Relaxed structures: C2/m NbTe2(20-1) on Fm-3m Cu(110)

2 cells of NbTe2(20-1) on 8 of Cu(110), with [010] along [001]; the film is strained by +3.7% and −3.0% in the plane and +0.4% along its normal. The learned potential PET-MAD placed the film on the substrate, for up to three pairs of terminations. DFT then relaxed up to 6 Å on each side of the interface, with the rest of the substrate held and the rest of the film rigid, and the same atoms of each slab alone.

The interface (80 Cu, 12 Nb and 24 Te atoms), relaxed in r2SCAN+rVV10:
116
Lattice="0 3.5694 0 -20.1915 0 0 0 0 38.4" pbc="T T F"
Cu -18.926 1.783 7.299
Cu -16.402 1.783 7.299
Cu -13.878 1.783 7.299
Cu -11.354 1.783 7.299
Cu -8.83 1.783 7.299
Cu -6.306 1.783 7.299
Cu -3.782 1.783 7.299
Cu -1.258 1.783 7.299
Cu -20.188 3.568 8.434
Cu -17.663 3.568 8.434
Cu -15.14 3.568 8.434
Cu -12.616 3.568 8.434
Cu -10.092 3.568 8.434
Cu -7.568 3.568 8.434
Cu -5.044 3.568 8.434
Cu -2.52 3.568 8.434
Cu -18.925 1.785 9.732
Cu -16.401 1.785 9.732
Cu -13.877 1.785 9.732
Cu -11.353 1.785 9.732
Cu -8.829 1.785 9.732
Cu -6.305 1.785 9.732
Cu -3.781 1.785 9.732
Cu -1.257 1.785 9.732
Cu -17.666 0 10.967
Cu -15.142 0 10.967
Cu -12.618 0 10.967
Cu -10.094 0 10.967
Cu -7.57 0 10.967
Cu -5.047 0 10.967
Cu -2.523 0 10.967
Cu 0.001 0 10.967
Cu -18.93 1.785 12.205
Cu -16.406 1.785 12.205
Cu -13.882 1.785 12.205
Cu -11.358 1.785 12.205
Cu -8.834 1.785 12.205
Cu -6.31 1.785 12.205
Cu -3.786 1.785 12.205
Cu -1.262 1.785 12.205
Cu -17.672 0 13.457
Cu -15.137 0.003 13.455
Cu -12.615 0.005 13.475
Cu -10.096 0.003 13.454
Cu -7.567 0.001 13.476
Cu -5.046 3.567 13.471
Cu -2.523 3.566 13.476
Cu -0.006 3.567 13.473
Cu -18.94 1.78 14.707
Cu -16.405 1.79 14.682
Cu -13.865 1.791 14.711
Cu -11.367 1.794 14.707
Cu -8.826 1.791 14.7
Cu -6.307 1.78 14.724
Cu -3.784 1.78 14.719
Cu -1.259 1.779 14.723
Cu -17.669 0.001 15.941
Cu -15.123 0.011 15.928
Cu -10.103 0.014 15.921
Cu -12.619 0.013 16.017
Cu -7.564 0 16.001
Cu -5.05 3.561 15.986
Cu -2.516 3.562 15.997
Cu 0 3.558 15.994
Cu -18.916 1.779 17.232
Cu -16.381 1.794 17.162
Cu -11.385 1.808 17.238
Cu -8.821 1.792 17.199
Cu -3.785 1.772 17.228
Cu -13.865 1.809 17.258
Cu -6.314 1.781 17.265
Cu -1.259 1.767 17.261
Cu -15.134 0.019 18.348
Cu -10.108 0.014 18.295
Cu -17.624 0.004 18.362
Cu -5.034 3.553 18.448
Cu -7.579 0.003 18.512
Cu -20.168 3.543 18.475
Cu -2.538 3.543 18.457
Cu -12.629 0.062 18.572
Te -6.119 1.587 20.424
Te -19.446 1.599 20.469
Te -16.281 3.348 20.625
Te -9.37 3.34 20.646
Te -12.736 1.51 20.958
Te -2.688 3.377 20.991
Nb -7.126 3.364 22.448
Nb -0.071 3.38 22.416
Nb -17.411 1.563 22.495
Nb -10.138 1.552 22.543
Nb -4.365 1.589 22.507
Nb -14.409 3.319 22.552
Te -1.708 1.588 23.905
Te -11.812 3.328 23.96
Te -15.28 1.536 24.449
Te -8.203 1.575 24.385
Te -18.439 3.351 24.404
Te -5.093 3.372 24.454
Te -12.711 1.571 27.231
Te -2.615 3.356 27.231
Te -19.643 1.569 27.279
Te -9.548 3.354 27.279
Te -6.045 1.567 27.765
Te -16.141 3.352 27.765
Nb -17.795 1.562 29.223
Nb -10.594 1.566 29.194
Nb -3.376 1.569 29.153
Nb -7.699 3.346 29.223
Nb -13.472 3.354 29.153
Nb -0.498 3.351 29.194
Te -15.131 1.566 30.637
Te -5.036 3.35 30.637
Te -1.56 1.565 31.123
Te -11.656 3.35 31.123
Te -8.469 1.563 31.152
Te -18.564 3.347 31.152

The strained slab of C2/m NbTe2(20-1) alone (12 Nb and 24 Te atoms), relaxed in r2SCAN+rVV10:
36
Lattice="0 3.5694 0 -20.1915 0 0 0 0 24" pbc="T T F"
Te -19.423 1.579 6.67
Te -6.125 1.578 6.736
Te -16.222 3.364 6.735
Te -9.325 3.364 6.67
Te -12.745 1.579 7.226
Te -2.65 3.365 7.229
Nb -10.095 1.58 8.627
Nb 0 3.363 8.628
Nb -17.343 1.58 8.671
Nb -4.308 1.579 8.726
Nb -14.403 3.364 8.723
Nb -7.245 3.365 8.672
Te -1.655 1.578 10.099
Te -11.751 3.365 10.097
Te -15.224 1.579 10.63
Te -8.26 1.579 10.595
Te -18.354 3.365 10.595
Te -5.13 3.364 10.633
Te -19.763 1.588 13.417
Te -12.831 1.589 13.37
Te -9.667 3.372 13.417
Te -2.735 3.374 13.37
Te -6.165 1.586 13.904
Te -16.261 3.37 13.904
Nb -10.714 1.585 15.333
Nb -3.495 1.587 15.291
Nb -13.591 3.372 15.291
Nb -0.618 3.369 15.333
Nb -17.915 1.58 15.361
Nb -7.819 3.365 15.361
Te -15.251 1.584 16.776
Te -5.155 3.369 16.776
Te -8.588 1.581 17.291
Te -1.68 1.583 17.262
Te -18.684 3.366 17.291
Te -11.775 3.368 17.262
